Relaxed structures: Fm-3m Cu(100) on Pcca BiGaO3(100)

8 cells of Cu(100) on 1 of BiGaO3(100), with [011] along [010]; the film is strained by +1.9% and −2.2% in the plane and +0.2% along its normal. The learned potential PET-MAD placed the film on the substrate, for up to three pairs of terminations. DFT then relaxed up to 6 Å on each side of the interface, with the rest of the substrate held and the rest of the film rigid, and the same atoms of each slab alone.

The interface (14 Bi, 56 Cu, 14 Ga and 42 O atoms), relaxed in r2SCAN+rVV10:
126
Lattice="5.1431 0 0 0 9.8779 0 0 0 44.8" pbc="T T F"
O 3.679 4.163 7.243
O 3.116 6.975 7.35
O 1.654 9.649 7.365
Bi 4.786 5.827 7.695
Bi 0.261 1.045 8.128
Ga 2.668 8.46 8.266
Ga 2.75 3.908 8.769
O 0.973 4.083 8.946
O 4.213 9.347 8.878
O 3.402 2.423 9.641
O 3.691 5.306 9.849
O 1.954 7.8 9.873
O 1.083 0.722 10.123
Bi 0.042 3.749 10.921
Ga 2.566 6.405 10.928
Bi 0.038 8.764 10.86
Ga 2.596 1.407 10.956
O 1.085 5.54 11.612
O 3.913 0.478 11.804
O 1.838 2.521 12.253
O 3.322 7.296 12.373
O 3.956 4.435 12.778
O 1.187 9.374 12.778
Bi 0 1.125 13.619
Ga 2.572 3.549 13.619
Bi 0 6.064 13.619
Ga 2.572 8.488 13.619
O 1.187 4.435 14.46
O 3.956 9.374 14.46
O 3.289 2.47 14.972
O 1.854 7.408 14.972
O 1.187 0.504 15.485
O 3.956 5.443 15.485
Ga 2.572 1.39 16.326
Bi 0 3.814 16.326
Ga 2.572 6.329 16.326
Bi 0 8.753 16.326
O 3.956 0.504 17.167
O 1.187 5.443 17.167
O 1.854 2.47 17.679
O 3.289 7.408 17.679
O 3.956 4.435 18.191
O 1.187 9.374 18.191
Bi 0 1.125 19.032
Ga 2.572 3.549 19.032
Bi 0 6.064 19.032
Ga 2.572 8.488 19.032
O 1.187 4.435 19.873
O 3.956 9.374 19.873
O 1.852 7.363 20.317
O 3.282 2.508 20.43
O 1.221 0.513 20.875
O 3.916 5.371 20.859
Bi 5.102 3.792 21.732
Ga 2.555 6.297 21.671
Bi 5.14 8.762 21.721
Ga 2.558 1.405 21.768
O 1.098 5.544 22.524
O 4.002 0.552 22.552
O 3.346 7.452 22.895
O 1.823 2.363 23.19
O 3.882 4.367 23.583
O 1.12 9.331 23.637
Ga 2.565 8.394 24.271
Bi 0.059 5.92 24.432
Bi 5.113 1.083 24.507
Ga 2.69 3.304 24.606
O 1.183 4.283 25.185
O 3.812 9.362 25.192
O 2.018 7.112 25.495
Cu 3.346 2.193 26.867
Cu 3.398 4.566 27.037
Cu 3.391 7.014 26.961
Cu 3.354 9.582 27.044
Cu 0.848 2.104 27.051
Cu 0.797 4.566 27.062
Cu 0.803 7.136 27.063
Cu 0.805 9.586 27.114
Cu 4.663 5.847 28.75
Cu 2.127 0.911 28.794
Cu 4.638 0.927 28.782
Cu 2.102 3.369 28.815
Cu 4.666 3.357 28.787
Cu 2.104 5.833 28.803
Cu 2.112 8.315 28.813
Cu 4.644 8.298 28.788
Cu 0.811 2.131 30.58
Cu 3.383 2.141 30.586
Cu 0.799 4.612 30.573
Cu 3.393 4.608 30.583
Cu 0.809 7.073 30.573
Cu 3.381 7.071 30.588
Cu 0.8 9.549 30.572
Cu 3.389 9.546 30.583
Cu 2.096 0.902 32.353
Cu 4.667 0.902 32.353
Cu 2.096 3.372 32.353
Cu 4.667 3.372 32.353
Cu 2.096 5.841 32.353
Cu 4.667 5.841 32.353
Cu 2.096 8.311 32.353
Cu 4.667 8.311 32.353
Cu 0.81 2.138 34.111
Cu 3.381 2.138 34.111
Cu 0.81 4.607 34.111
Cu 3.381 4.607 34.111
Cu 0.81 7.077 34.111
Cu 3.381 7.077 34.111
Cu 0.81 9.546 34.111
Cu 3.381 9.546 34.111
Cu 2.095 0.901 35.892
Cu 4.667 0.901 35.892
Cu 2.095 3.37 35.892
Cu 4.667 3.37 35.892
Cu 2.095 5.84 35.892
Cu 4.667 5.84 35.892
Cu 2.095 8.309 35.892
Cu 4.667 8.309 35.892
Cu 0.81 2.136 37.613
Cu 3.381 2.136 37.613
Cu 0.81 4.605 37.613
Cu 3.381 4.605 37.613
Cu 0.81 7.075 37.613
Cu 3.381 7.075 37.613
Cu 0.81 9.544 37.613
Cu 3.381 9.544 37.613

The slab of Pcca BiGaO3(100) alone (14 Bi, 14 Ga and 42 O atoms), relaxed in r2SCAN+rVV10:
70
Lattice="5.1431 0 0 0 9.8779 0 0 0 32" pbc="T T F"
O 3.679 4.163 6.793
O 3.116 6.975 6.9
O 1.654 9.649 6.915
Bi 4.786 5.827 7.245
Bi 0.261 1.045 7.678
Ga 2.668 8.46 7.817
Ga 2.75 3.908 8.32
O 4.213 9.347 8.428
O 0.973 4.083 8.496
O 3.402 2.423 9.191
O 3.691 5.306 9.399
O 1.954 7.8 9.423
O 1.083 0.722 9.673
Bi 0.038 8.764 10.411
Ga 2.596 1.407 10.506
Bi 0.042 3.749 10.472
Ga 2.566 6.405 10.478
O 1.085 5.54 11.162
O 3.913 0.478 11.354
O 1.838 2.521 11.803
O 3.322 7.296 11.924
O 3.956 4.435 12.328
O 1.187 9.374 12.328
Bi 0 1.125 13.169
Ga 2.572 3.549 13.169
Bi 0 6.064 13.169
Ga 2.572 8.488 13.169
O 1.187 4.435 14.011
O 3.956 9.374 14.011
O 3.289 2.47 14.523
O 1.854 7.408 14.523
O 1.187 0.504 15.035
O 3.956 5.443 15.035
Ga 2.572 1.39 15.876
Bi 0 3.814 15.876
Ga 2.572 6.329 15.876
Bi 0 8.753 15.876
O 3.956 0.504 16.717
O 1.187 5.443 16.717
O 1.854 2.47 17.229
O 3.289 7.408 17.229
O 3.956 4.435 17.742
O 1.187 9.374 17.742
Bi 0 1.125 18.583
Ga 2.572 3.549 18.583
Bi 0 6.064 18.583
Ga 2.572 8.488 18.583
O 1.187 4.435 19.424
O 3.956 9.374 19.424
O 1.818 7.317 19.817
O 3.335 2.514 19.918
O 1.174 0.552 20.482
O 4.149 5.628 20.6
Ga 2.541 1.497 21.248
Ga 2.619 6.446 21.226
Bi 0.072 3.919 21.375
Bi 5.08 8.793 21.355
O 3.943 0.65 22.12
O 1.582 5.268 22.194
O 3.109 7.804 22.358
O 1.954 2.586 22.608
O 0.873 9.455 23.345
O 4.24 4.568 23.448
Ga 2.444 4.145 23.469
Ga 2.257 8.332 23.915
Bi 4.603 0.902 24.133
O 1.508 6.895 24.715
O 3.404 9.335 24.908
O 1.573 4.086 25.058
Bi 0.108 5.502 25.183

The strained slab of Fm-3m Cu(100) alone (56 Cu atoms), relaxed in r2SCAN+rVV10:
56
Lattice="5.1431 0 0 0 9.8779 0 0 0 24" pbc="T T F"
Cu 0.792 2.126 6.709
Cu 3.363 2.126 6.709
Cu 0.792 4.596 6.709
Cu 3.363 4.596 6.709
Cu 0.792 7.065 6.709
Cu 3.363 7.065 6.709
Cu 0.792 9.535 6.709
Cu 3.363 9.535 6.709
Cu 2.077 0.892 8.438
Cu 4.649 0.892 8.438
Cu 2.077 3.361 8.438
Cu 4.649 3.361 8.438
Cu 2.077 5.831 8.438
Cu 4.649 5.831 8.438
Cu 2.077 8.3 8.438
Cu 4.649 8.3 8.438
Cu 0.791 2.127 10.224
Cu 3.363 2.127 10.224
Cu 0.791 4.596 10.224
Cu 3.363 4.596 10.224
Cu 0.791 7.066 10.224
Cu 3.363 7.066 10.224
Cu 0.791 9.535 10.224
Cu 3.363 9.535 10.224
Cu 2.077 0.892 11.998
Cu 4.649 0.892 11.998
Cu 2.077 3.361 11.998
Cu 4.649 3.361 11.998
Cu 2.077 5.831 11.998
Cu 4.649 5.831 11.998
Cu 2.077 8.3 11.998
Cu 4.649 8.3 11.998
Cu 0.791 2.127 13.756
Cu 3.363 2.127 13.756
Cu 0.791 4.597 13.756
Cu 3.363 4.597 13.756
Cu 0.791 7.066 13.756
Cu 3.363 7.066 13.756
Cu 0.791 9.536 13.756
Cu 3.363 9.536 13.756
Cu 2.076 0.89 15.537
Cu 4.648 0.89 15.537
Cu 2.076 3.36 15.537
Cu 4.648 3.36 15.537
Cu 2.076 5.829 15.537
Cu 4.648 5.829 15.537
Cu 2.076 8.299 15.537
Cu 4.648 8.299 15.537
Cu 0.791 2.125 17.258
Cu 3.363 2.125 17.258
Cu 0.791 4.595 17.258
Cu 3.363 4.595 17.258
Cu 0.791 7.064 17.258
Cu 3.363 7.064 17.258
Cu 0.791 9.534 17.258
Cu 3.363 9.534 17.258
